Relaxed structures: amorphous Mg69Si31

A learned potential made each cell by melting and quenching, and DFT then relaxed it at 0 K.

A cell of the glass, with its volume free (Mg69Si31), relaxed in r2SCAN:
100
Lattice="12.7123 0 0 0 12.7123 0 0 0 12.7123" pbc="T T T"
Si 6.332 0.166 0.011
Mg 3.926 1.571 0.014
Si 10.02 9.022 0.12
Mg 1.871 9.801 0.313
Mg 12.542 5.22 0.527
Mg 11.868 10.81 0.608
Mg 4.865 4.602 0.664
Si 6.621 6.704 0.782
Si 10.701 0.483 1.32
Si 6.173 2.263 1.478
Si 6.791 11.11 1.594
Mg 2 7.269 1.893
Mg 11.703 7.949 1.947
Si 2.544 12.275 1.864
Mg 1.899 2.869 1.994
Mg 7.832 4.337 1.977
Mg 4.339 9.945 1.98
Mg 8.168 0.759 2.385
Si 10.384 5.368 2.358
Mg 9.398 10.419 2.409
Mg 5.022 0.223 2.797
Mg 11.066 2.7 2.821
Si 3.089 5.074 2.886
Mg 8.273 7.2 2.892
Mg 0.011 12.587 2.968
Mg 5.185 6.801 3.083
Mg 5.107 3.505 3.534
Mg 0.339 5.22 3.524
Mg 1.876 10.087 3.767
Mg 6.591 10.11 4.099
Si 0.56 2.687 4.273
Si 0.421 7.86 4.264
Mg 2.36 0.722 4.448
Si 6.97 5.24 4.477
Si 4.28 8.967 4.518
Si 9.233 1.607 4.573
Mg 11.58 9.994 4.585
Mg 10.716 7.027 4.658
Si 8.953 9.113 4.834
Mg 9.525 4.299 4.858
Mg 2.703 6.809 4.95
Si 4.843 1.402 5.201
Mg 2.814 3.575 5.383
Mg 8.806 11.8 5.429
Mg 11.657 1.124 5.553
Si 0.597 11.731 5.595
Mg 7.051 2.796 5.651
Mg 4.244 11.348 5.799
Mg 8.091 6.698 6.427
Mg 5.238 5.283 6.607
Mg 0.046 3.835 6.729
Si 10.644 5.741 6.905
Mg 0.209 7.162 6.928
Mg 9.168 1.469 7.158
Mg 3.963 8.359 7.247
Mg 6.413 0.217 7.342
Si 3.855 1.122 7.337
Si 2.47 5.53 7.346
Mg 6.783 9.807 7.305
Mg 1.392 9.931 7.251
Mg 9.808 9.102 7.437
Mg 1.359 0.531 7.832
Mg 11.448 11.643 7.756
Si 11.635 1.666 8.144
Si 8.707 11.647 8.143
Si 6.196 7.131 8.276
Mg 10.31 3.856 8.638
Mg 3.828 11.357 8.742
Mg 2.918 3.168 8.833
Mg 7.014 3.456 8.769
Si 12.155 9.072 8.951
Mg 10.265 6.853 9.343
Si 7.969 8.245 9.538
Mg 0.759 5.453 9.617
Mg 3.912 6.093 9.638
Mg 5.057 1.213 9.847
Mg 9.39 0.96 9.955
Mg 2.145 8.646 9.99
Mg 5.266 8.976 9.965
Mg 6.982 11.428 10.184
Mg 0.138 2.369 10.342
Mg 9.947 10.2 10.322
Si 2.509 0.448 10.383
Mg 0.589 11.231 10.45
Si 4.899 3.827 10.708
Si 8.868 4.243 10.784
Mg 6.766 6.004 10.841
Si 11.18 4.9 11.006
Si 11.32 0.279 11.641
Mg 12.263 8.108 11.564
Mg 7.114 2.619 11.8
Mg 2.321 3.943 11.759
Mg 4.108 11.339 11.811
Si 1.844 6.661 11.856
Mg 7.354 9.043 12.36
Mg 10.393 2.773 12.52
Mg 4.259 7.783 12.488
Mg 8.882 11.813 12.536
Mg 1.08 0.621 12.644
Mg 9.376 6.382 12.671

A cell of the glass, with its volume free (Mg69Si31), relaxed in r2SCAN:
100
Lattice="12.6956 0 0 0 12.6956 0 0 0 12.6956" pbc="T T T"
Mg 7.317 3.836 0.086
Mg 9.092 0.409 0.188
Mg 5.877 6.78 0.573
Mg 5.842 1.096 0.65
Mg 2.801 1.418 0.675
Mg 9.223 9.898 0.701
Mg 1.233 11.486 0.884
Mg 4.532 3.864 1.331
Si 7.193 11.68 1.43
Si 11.471 12.455 1.427
Mg 10.69 2.622 1.623
Mg 8.944 6.768 1.601
Mg 1.045 4.131 1.692
Mg 3.108 6.569 1.762
Mg 4.282 11.489 1.843
Si 4.528 8.752 2.03
Si 0.561 1.415 2.141
Si 11.143 5.224 2.059
Mg 0.122 7.289 2.101
Si 6.72 5.295 2.627
Mg 6.956 2.72 2.807
Mg 2.127 9.532 2.994
Si 4.367 1.618 3.15
Si 9.211 8.93 3.218
Mg 11.845 10.124 3.19
Mg 9.341 11.804 3.178
Mg 6.624 9.794 3.404
Mg 9.125 4.48 3.645
Mg 6.58 0.084 3.793
Mg 2.137 12.513 3.768
Si 2.432 5.289 3.861
Mg 11.639 0.874 4.092
Si 9.021 1.789 4.129
Mg 4.896 4.254 4.418
Mg 12.556 4.842 4.395
Mg 7.531 7.027 4.528
Mg 10.703 7.199 4.47
Mg 4.255 7.381 4.529
Mg 2.104 2.643 4.672
Mg 0.986 7.64 5.126
Mg 3.874 10.541 5.382
Si 11.073 11.462 5.568
Mg 8.82 9.857 5.69
Mg 4.707 1.222 5.848
Si 6.387 11.228 5.931
Mg 1.002 10.547 6.046
Mg 10.54 3.104 6.051
Si 9.27 5.517 6.085
Mg 8.836 0.177 6.251
Mg 7.567 3.096 6.36
Si 11.507 9.136 6.391
Mg 2.421 5.297 6.523
Si 2.35 0.026 6.63
Si 0.414 3.391 6.718
Si 2.974 8.122 6.936
Mg 12.301 0.764 7.067
Si 4.949 3.923 7.088
Mg 11.92 5.937 7.109
Mg 5.718 8.753 7.062
Mg 6.894 6.024 7.317
Mg 9.437 7.781 7.75
Mg 2.661 2.337 8.071
Mg 4.614 12.084 8.131
Mg 10.73 10.908 8.236
Si 5.616 1.967 8.387
Si 9.897 2.064 8.393
Mg 7.652 10.874 8.45
Si 7.791 1.069 8.547
Mg 9.605 4.706 8.593
Mg 0.264 8.759 8.623
Mg 4.249 6.07 8.766
Mg 1.169 12.201 9.225
Mg 12.568 3.085 9.431
Mg 3.312 8.957 9.515
Mg 6.755 4.14 9.609
Si 11.19 0.457 9.735
Mg 1.119 6.038 9.709
Si 11.177 6.75 9.683
Mg 6.563 7.789 9.901
Si 5.477 10.418 9.983
Si 9.392 11.694 10.442
Mg 9.664 8.98 10.484
Si 2.112 1.542 10.622
Mg 6.834 12.621 10.802
Mg 4.681 2.273 10.892
Si 1.264 10.126 10.871
Mg 9.631 2.737 11.04
Mg 8.918 5.867 11.089
Si 3.346 6.72 11.248
Mg 3.538 11.884 11.317
Mg 2.374 4 11.539
Si 4.982 4.955 11.461
Mg 11.631 11.114 11.721
Mg 12.322 8.152 11.761
Mg 11.731 4.865 11.932
Mg 12.453 1.505 12.042
Si 7.922 7.957 12.159
Si 1.327 6.252 12.559
Mg 6.071 9.835 12.552
Mg 2.813 8.959 12.663

A cell of the glass, with its volume free (Mg69Si31), relaxed in r2SCAN:
100
Lattice="12.689 0 0 0 12.689 0 0 0 12.689" pbc="T T T"
Si 7.092 2.026 0.2
Mg 0.476 2.631 0.23
Si 2.34 6.465 0.273
Mg 6.66 7.575 0.314
Mg 8.515 12.376 0.285
Mg 3.122 11.193 0.577
Mg 10.587 4.576 0.73
Mg 7.604 4.7 0.67
Si 10.918 0.984 0.872
Mg 4.09 8.293 1.337
Mg 0.424 12.079 1.348
Si 5.295 3.075 1.354
Mg 8.542 9.617 1.36
Si 11.258 7.258 1.529
Mg 1.009 8.757 1.456
Mg 5.658 0.215 1.556
Mg 3.036 4.271 1.736
Si 10.55 11.364 1.734
Mg 2.797 1.307 1.797
Mg 0.352 5.132 2.048
Mg 8.912 2.468 2.345
Mg 8.691 6.956 2.489
Mg 5.606 5.88 2.748
Mg 5.868 10.205 2.812
Mg 11.886 2.272 2.962
Mg 2.443 6.754 3.27
Mg 3.169 11.468 3.54
Si 12.526 7.239 3.624
Mg 8.33 11.888 3.56
Si 7.953 4.789 3.72
Si 1.236 0.496 3.87
Mg 10.703 9.145 3.921
Mg 5.761 2.785 4.014
Mg 10.654 5.042 4.018
Si 3.734 8.911 4.042
Si 8.012 9.147 4.107
Mg 11.522 12.065 4.18
Si 5.633 12.632 4.221
Mg 1.706 3.028 4.41
Si 3.645 4.775 4.503
Si 9.7 1.332 4.667
Si 5.941 8.109 4.871
Mg 1.057 8.868 5.457
Mg 6.042 5.41 5.615
Mg 0.557 5.49 5.686
Mg 8.656 6.838 5.745
Mg 3.655 1.044 5.852
Mg 4.921 10.566 5.898
Mg 7.382 0.702 6.021
Mg 11.62 2.752 5.96
Mg 8.576 3.499 6.034
Mg 3.518 7.004 6.12
Si 11.576 10.266 6.314
Mg 1.032 12.063 6.435
Mg 8.854 9.958 6.585
Si 6.045 2.997 6.841
Mg 10.399 0.012 6.884
Si 10.531 5.135 6.964
Si 1.274 2.799 7.103
Mg 3.51 4.035 7.211
Mg 11.27 7.746 7.429
Si 5.733 8.003 7.354
Si 1.38 7.181 7.687
Si 3.5 11.826 7.821
Si 12.561 1.138 8.124
Si 7.625 2.007 8.435
Mg 3.257 9.13 8.356
Si 8.137 12.19 8.359
Mg 0.055 4.901 8.548
Mg 5.802 5.442 8.581
Mg 4.73 1.525 8.71
Mg 8.157 7.814 8.681
Mg 10.317 2.607 8.773
Mg 6.09 10.512 8.766
Mg 11.013 10.652 9.051
Mg 1.254 11.703 9.493
Mg 9.883 5.498 9.718
Mg 0.511 8.739 9.708
Mg 1.542 2.555 9.871
Si 3.928 3.889 9.922
Mg 2.664 6.27 9.975
Si 10.647 8.166 10.148
Mg 5.552 8 10.268
Si 9.457 12.493 10.344
Mg 6.616 3.358 10.544
Mg 3.961 11.881 10.52
Mg 6.771 0.334 10.674
Si 7.321 5.938 10.786
Mg 8.469 9.936 10.846
Mg 11.919 0.725 10.908
Si 11.704 3.858 10.928
Mg 2.885 8.893 11.46
Mg 9.471 2.334 11.702
Si 1.848 0.486 11.85
Mg 4.114 2.008 11.822
Mg 12.493 6.488 11.792
Mg 4.707 5.334 12.138
Mg 9.331 7.149 12.235
Mg 5.855 10.352 12.311
Mg 11.337 9.579 12.457

A cell of the glass, with its volume free (Mg69Si31), relaxed in r2SCAN:
100
Lattice="12.6789 0 0 0 12.6789 0 0 0 12.6789" pbc="T T T"
Si 3.74 0.276 0.054
Mg 9.951 4.135 0.118
Mg 4.299 4.683 0.127
Mg 2.109 10.882 0.09
Mg 11.73 1.009 0.17
Mg 0.014 8.621 0.424
Mg 5.049 10.622 0.458
Mg 7.353 8.866 0.565
Si 9.984 8.578 0.942
Mg 6.946 3.542 1.032
Mg 9.653 11.347 1.007
Si 8.689 6.375 1.17
Mg 1.746 6.183 1.306
Si 12.474 11.29 1.361
Mg 9.255 1.642 1.712
Mg 1.71 0.815 1.827
Mg 4.571 1.9 2.002
Mg 12.221 3.397 2.145
Si 2.537 3.747 2.193
Mg 11.307 6.476 2.163
Mg 6.09 6.343 2.275
Mg 3.69 8.426 2.466
Si 6.259 9.892 2.791
Mg 7.18 12.5 2.788
Mg 1.597 10.508 3.145
Mg 8.886 4.568 3.332
Si 0.85 7.906 3.255
Mg 11.312 9.52 3.266
Mg 8.348 7.972 3.396
Mg 12.037 0.082 3.663
Mg 4.637 4.141 4.04
Mg 1.636 5.526 4.159
Si 8.161 2.101 4.254
Si 11.434 4.944 4.33
Si 5.835 1.591 4.412
Mg 1.298 2.544 4.435
Mg 4.744 11.498 4.381
Si 9.423 0.103 4.534
Si 2.289 12.631 4.679
Mg 5.42 8.334 4.844
Si 6.887 5.933 4.955
Mg 7.848 10.588 5.029
Mg 10.821 2.49 5.159
Mg 12.087 7.463 5.538
Mg 2.369 8.557 5.481
Si 9.742 8.737 5.5
Si 0.782 10.957 5.684
Mg 9.487 5.944 6.005
Mg 3.744 1.759 6.075
Mg 10.792 11.105 6.153
Mg 7.046 3.457 6.298
Si 2.676 4.2 6.25
Mg 4.754 5.942 6.541
Mg 12.65 4.608 6.644
Mg 0.313 0.659 6.719
Mg 6.274 0.278 6.752
Si 5.856 10.327 6.865
Mg 7.461 8.078 7.047
Mg 3.161 11.459 7.197
Mg 9.347 0.859 7.374
Si 11.577 2.591 7.858
Mg 4.25 8.523 7.953
Mg 2.146 6.181 8.079
Mg 10.39 8.791 8.145
Si 12.186 6.777 8.381
Mg 0.375 10.691 8.378
Mg 1.797 2.638 8.503
Mg 4.563 3.748 8.503
Si 4.177 0.968 8.563
Mg 7.869 10.98 8.636
Mg 7.05 5.372 8.665
Si 9.932 5.829 8.687
Si 10.479 11.466 8.868
Mg 6.84 1.666 9.274
Mg 9.399 3.311 9.276
Si 8.466 7.54 9.581
Mg 5.011 11.391 9.694
Mg 12.04 0.943 9.794
Mg 12.247 4.42 9.902
Si 12.433 8.601 10.047
Mg 2.437 9.346 10.095
Mg 4.329 6.461 10.186
Mg 2.183 12.578 10.232
Si 2.623 4.425 10.329
Mg 6.147 8.714 10.403
Si 6.296 3.783 10.924
Mg 9.296 0.086 10.993
Mg 4.12 2.206 10.979
Mg 1.27 6.644 11.011
Mg 9.495 9.658 10.972
Si 7.141 10.983 11.343
Mg 12.085 11.123 11.261
Mg 10.587 6.92 11.401
Si 8.267 2.488 11.558
Mg 7.249 6.122 11.629
Mg 1.374 3.134 12.344
Si 2.911 8.308 12.543
Mg 6.599 0.602 12.592
Si 12.296 5.215 12.596
Si 5.061 7.36 12.673

A cell of the glass, with its volume free (Mg69Si31), relaxed in r2SCAN:
100
Lattice="12.7302 0 0 0 12.7302 0 0 0 12.7302" pbc="T T T"
Si 9.744 2.882 0.01
Mg 2.132 4.118 0.117
Mg 5.373 4.547 0.346
Si 4.291 10.878 0.313
Si 3.459 6.32 0.836
Si 12.072 6.849 0.754
Mg 0.123 9.509 0.864
Mg 9.63 7.469 1.259
Mg 5.24 0.263 1.465
Mg 10.231 0.664 1.506
Mg 6.514 9.679 1.481
Mg 11.347 4.508 1.63
Mg 3.569 8.738 1.835
Mg 9.708 10.471 1.854
Si 0.418 0.892 1.989
Mg 1.287 6.192 2.406
Mg 2.506 11.818 2.424
Si 7.739 12.474 2.399
Mg 3.703 2.732 2.547
Si 0.967 3.217 2.452
Mg 8.752 3.345 2.508
Mg 7.154 6.689 2.598
Si 6.236 4.112 2.737
Si 1.424 9.594 3.263
Mg 11.897 8.198 3.393
Mg 12.074 11.576 3.371
Mg 4.39 5.95 3.485
Si 9.305 8.51 3.65
Mg 6.447 1.688 3.798
Si 5.491 8.49 3.834
Mg 11.491 2.462 3.865
Si 4 0.457 4.208
Mg 7.417 10.391 4.173
Mg 10.013 5.864 4.296
Mg 9.173 0.374 4.577
Mg 1.415 1.204 4.56
Mg 3.749 10.349 4.761
Mg 1.577 4.327 4.936
Mg 2.246 7.634 5.016
Si 12.613 6.336 5.129
Mg 6.693 4.442 5.285
Mg 7.678 7.822 5.639
Mg 10.118 10.227 5.719
Mg 0.695 10.381 5.69
Mg 5.931 12.394 5.954
Mg 9.638 3.023 6.118
Mg 4.392 2.393 6.237
Si 3.994 5.154 6.2
Si 7.207 1.944 6.344
Si 12.522 2.667 6.369
Mg 4.809 7.983 6.39
Mg 11.814 0.055 6.484
Si 8.726 5.541 6.62
Mg 2.8 12.39 6.828
Si 0.299 7.882 6.914
Si 7.639 10.452 6.893
Mg 11.486 5.08 7.267
Mg 10.051 7.713 7.638
Mg 8.662 0.195 7.792
Mg 1.965 3.56 7.808
Mg 2.457 9.557 7.815
Mg 6.259 5.765 7.976
Mg 2.833 6.563 8.178
Si 6.782 8.582 8.204
Mg 11.999 9.949 8.4
Mg 5.293 11.138 8.436
Si 3.418 1.398 8.685
Mg 6.189 2.02 8.808
Mg 11.504 2.222 8.792
Mg 8.864 4.043 8.945
Si 11.064 12.286 9.107
Si 4.533 8.581 9.244
Mg 0.117 7.082 9.394
Mg 8.864 10.455 9.445
Mg 1.099 12.121 9.567
Si 10.42 6.086 9.748
Si 1.79 5.071 10.108
Mg 8.063 7.285 10.109
Mg 4.104 3.66 10.249
Si 7.111 12.619 10.153
Si 6.538 4.542 10.358
Mg 1.565 2.325 10.465
Mg 9.537 1.093 10.718
Si 0.478 9.508 10.847
Mg 4.577 0.195 10.941
Mg 3.01 9.994 10.995
Mg 6.142 9.919 11.16
Mg 4.896 6.823 11.259
Mg 12.014 4.791 11.373
Mg 10.956 8.103 11.381
Mg 11.131 11.253 11.709
Mg 6.93 2.233 11.909
Mg 8.745 5.162 11.963
Mg 1.551 7.162 11.987
Si 8.714 9.448 12.113
Mg 12.205 1.868 12.38
Mg 2.126 0.27 12.566
Si 4.093 2.186 12.641
Si 7.286 7.478 12.648
Mg 7.982 11.987 12.55

A cell of the glass, with its volume free (Mg69Si31), relaxed in r2SCAN:
100
Lattice="12.7638 0 0 0 12.7638 0 0 0 12.7638" pbc="T T T"
Mg 2.02 1.443 0.152
Mg 7.535 10.495 0.288
Si 7.27 2.106 0.612
Mg 9.643 7.063 0.649
Mg 10.664 10.158 0.679
Mg 9.347 0.502 0.836
Si 12.213 0.754 0.98
Mg 0.155 6.804 1.02
Mg 2.512 9.227 0.968
Mg 8.925 4.075 1.473
Mg 4.802 2.161 1.592
Si 7.231 6.27 1.715
Mg 2.092 4.25 1.8
Mg 11.889 3.247 1.939
Mg 5.261 8.206 1.945
Si 3.414 12.585 2.07
Mg 0.752 11.429 2.283
Si 2.65 6.856 2.356
Mg 4.882 5.246 2.48
Si 8.902 11.305 2.541
Si 11.062 8.051 2.658
Mg 6.153 11.637 2.85
Mg 8.259 8.531 3.131
Mg 7.901 1.481 3.216
Mg 1.558 1.55 3.475
Mg 11.132 0.633 3.708
Mg 0.743 8.16 3.729
Mg 10.812 5.743 3.789
Si 3.779 3.274 3.901
Mg 3.292 10.603 3.872
Mg 10.95 10.221 4.023
Si 9.696 3.289 4.068
Mg 4.42 0.781 4.348
Mg 7.547 5.48 4.343
Si 5.735 9.386 4.281
Mg 1.906 5.184 4.569
Mg 3.91 7.532 4.777
Mg 12.212 3.325 4.951
Si 4.86 5.021 5.218
Mg 8.317 11.193 5.208
Si 6.829 0.564 5.379
Mg 0.818 10.521 5.533
Mg 9.394 7.401 6.103
Mg 5.281 11.322 6.067
Mg 6.328 2.992 6.202
Si 2.667 12.282 6.155
Si 1.564 7.856 6.334
Mg 9.336 1.386 6.387
Mg 3.271 2.457 6.438
Mg 0.491 1.081 6.488
Mg 12.504 5.974 6.475
Mg 11.175 11.694 6.622
Mg 9.406 4.465 6.807
Mg 6.658 8.778 6.784
Si 1.143 3.738 7.035
Mg 3.176 5.714 7.27
Si 9.29 9.779 7.324
Mg 6.515 5.848 7.367
Mg 3.157 9.624 7.374
Mg 11.98 8.741 7.731
Mg 6.739 0.298 8.102
Si 10.725 6.372 8.334
Si 9.17 11.987 8.28
Si 4.919 2.34 8.47
Mg 3.873 12.649 8.509
Si 5.378 10.39 8.565
Mg 1.016 11.7 8.589
Si 9.744 2.707 8.91
Mg 12.102 4.135 8.902
Mg 11.454 0.743 9.041
Mg 8.552 7.71 9.14
Mg 7.211 3.34 9.166
Mg 1.839 2.338 9.464
Mg 1.758 7.062 9.513
Mg 5.095 7.798 9.501
Mg 4.329 4.621 9.904
Si 0.559 9.382 10.046
Mg 7.554 10.632 10.01
Si 6.837 5.747 10.117
Mg 10.761 10.604 10.115
Mg 9.47 4.979 10.41
Mg 3.146 10.143 10.386
Mg 8.799 0.795 10.524
Si 2.551 0.02 10.74
Mg 11.556 7.346 10.82
Mg 4.754 1.646 11.034
Mg 11.518 2.613 11.466
Mg 1.053 4.704 11.456
Si 9.127 8.955 11.469
Si 11.032 0.048 11.733
Mg 0.559 11.645 11.87
Si 6.775 0.156 12.032
Mg 6.943 7.543 12.057
Si 4.725 9.006 12.193
Si 3.608 3.795 12.407
Mg 6.335 4.479 12.476
Mg 3.325 6.568 12.46
Si 0.205 9.162 12.458
Mg 4.441 11.744 12.539
Si 11.153 4.978 12.642
